Relaxed structures from a DFT study of a single Cu adatom on Ni(100)

They can include metastable forms and reference structures, such as a clean host or a free molecule. Learned potentials proposed many of the starting structures, and made any amorphous part.

A clean slab (Ni80, net moment 61.3 μB), relaxed in r2SCAN+rVV10 with the first 32 atoms held:
80
Lattice="9.8031 0 0 0 9.8031 0 0 0 22.4" pbc="T T F"
Ni 0 0 2
Ni 2.451 0 2
Ni 4.902 0 2
Ni 7.352 0 2
Ni 0 2.451 2
Ni 2.451 2.451 2
Ni 4.902 2.451 2
Ni 7.352 2.451 2
Ni 0 4.902 2
Ni 2.451 4.902 2
Ni 4.902 4.902 2
Ni 7.352 4.902 2
Ni 0 7.352 2
Ni 2.451 7.352 2
Ni 4.902 7.352 2
Ni 7.352 7.352 2
Ni 1.225 1.225 3.733
Ni 3.676 1.225 3.733
Ni 6.127 1.225 3.733
Ni 8.578 1.225 3.733
Ni 1.225 3.676 3.733
Ni 3.676 3.676 3.733
Ni 6.127 3.676 3.733
Ni 8.578 3.676 3.733
Ni 1.225 6.127 3.733
Ni 3.676 6.127 3.733
Ni 6.127 6.127 3.733
Ni 8.578 6.127 3.733
Ni 1.225 8.578 3.733
Ni 3.676 8.578 3.733
Ni 6.127 8.578 3.733
Ni 8.578 8.578 3.733
Ni 0 0 5.477
Ni 2.451 0 5.477
Ni 4.902 0 5.477
Ni 7.352 0 5.477
Ni 0 2.451 5.477
Ni 2.451 2.451 5.477
Ni 4.902 2.451 5.477
Ni 7.352 2.451 5.477
Ni 0 4.902 5.477
Ni 2.451 4.902 5.477
Ni 4.902 4.902 5.477
Ni 7.352 4.902 5.477
Ni 0 7.352 5.477
Ni 2.451 7.352 5.477
Ni 4.902 7.352 5.477
Ni 7.352 7.352 5.477
Ni 1.225 1.225 7.229
Ni 3.676 1.225 7.229
Ni 6.127 1.225 7.229
Ni 8.578 1.225 7.229
Ni 1.225 3.676 7.229
Ni 3.676 3.676 7.229
Ni 6.127 3.676 7.229
Ni 8.578 3.676 7.229
Ni 1.225 6.127 7.229
Ni 3.676 6.127 7.229
Ni 6.127 6.127 7.229
Ni 8.578 6.127 7.229
Ni 1.225 8.578 7.229
Ni 3.676 8.578 7.229
Ni 6.127 8.578 7.229
Ni 8.578 8.578 7.229
Ni 0 0 8.897
Ni 2.451 0 8.897
Ni 4.902 0 8.897
Ni 7.352 0 8.897
Ni 0 2.451 8.897
Ni 2.451 2.451 8.897
Ni 4.902 2.451 8.897
Ni 7.352 2.451 8.897
Ni 0 4.902 8.897
Ni 2.451 4.902 8.897
Ni 4.902 4.902 8.897
Ni 7.352 4.902 8.897
Ni 0 7.352 8.897
Ni 2.451 7.352 8.897
Ni 4.902 7.352 8.897
Ni 7.352 7.352 8.897

A clean slab (Ni80, net moment 57 μB), relaxed in RPBE with the first 32 atoms held:
80
Lattice="10.0511 0 0 0 10.0511 0 0 0 22.9667" pbc="T T F"
Ni 0 0 2.051
Ni 2.513 0 2.051
Ni 5.026 0 2.051
Ni 7.538 0 2.051
Ni 0 2.513 2.051
Ni 2.513 2.513 2.051
Ni 5.026 2.513 2.051
Ni 7.538 2.513 2.051
Ni 0 5.026 2.051
Ni 2.513 5.026 2.051
Ni 5.026 5.026 2.051
Ni 7.538 5.026 2.051
Ni 0 7.538 2.051
Ni 2.513 7.538 2.051
Ni 5.026 7.538 2.051
Ni 7.538 7.538 2.051
Ni 1.256 1.256 3.827
Ni 3.769 1.256 3.827
Ni 6.282 1.256 3.827
Ni 8.795 1.256 3.827
Ni 1.256 3.769 3.827
Ni 3.769 3.769 3.827
Ni 6.282 3.769 3.827
Ni 8.795 3.769 3.827
Ni 1.256 6.282 3.827
Ni 3.769 6.282 3.827
Ni 6.282 6.282 3.827
Ni 8.795 6.282 3.827
Ni 1.256 8.795 3.827
Ni 3.769 8.795 3.827
Ni 6.282 8.795 3.827
Ni 8.795 8.795 3.827
Ni 0 0 5.616
Ni 2.513 0 5.616
Ni 5.026 0 5.616
Ni 7.538 0 5.616
Ni 0 2.513 5.616
Ni 2.513 2.513 5.616
Ni 5.026 2.513 5.616
Ni 7.538 2.513 5.616
Ni 0 5.026 5.616
Ni 2.513 5.026 5.616
Ni 5.026 5.026 5.616
Ni 7.538 5.026 5.616
Ni 0 7.538 5.616
Ni 2.513 7.538 5.616
Ni 5.026 7.538 5.616
Ni 7.538 7.538 5.616
Ni 1.256 1.256 7.412
Ni 3.769 1.256 7.412
Ni 6.282 1.256 7.412
Ni 8.795 1.256 7.412
Ni 1.256 3.769 7.412
Ni 3.769 3.769 7.412
Ni 6.282 3.769 7.412
Ni 8.795 3.769 7.412
Ni 1.256 6.282 7.412
Ni 3.769 6.282 7.412
Ni 6.282 6.282 7.412
Ni 8.795 6.282 7.412
Ni 1.256 8.795 7.412
Ni 3.769 8.795 7.412
Ni 6.282 8.795 7.412
Ni 8.795 8.795 7.412
Ni 0 0 9.122
Ni 2.513 0 9.122
Ni 5.026 0 9.122
Ni 7.538 0 9.122
Ni 0 2.513 9.122
Ni 2.513 2.513 9.122
Ni 5.026 2.513 9.122
Ni 7.538 2.513 9.122
Ni 0 5.026 9.122
Ni 2.513 5.026 9.122
Ni 5.026 5.026 9.122
Ni 7.538 5.026 9.122
Ni 0 7.538 9.122
Ni 2.513 7.538 9.122
Ni 5.026 7.538 9.122
Ni 7.538 7.538 9.122
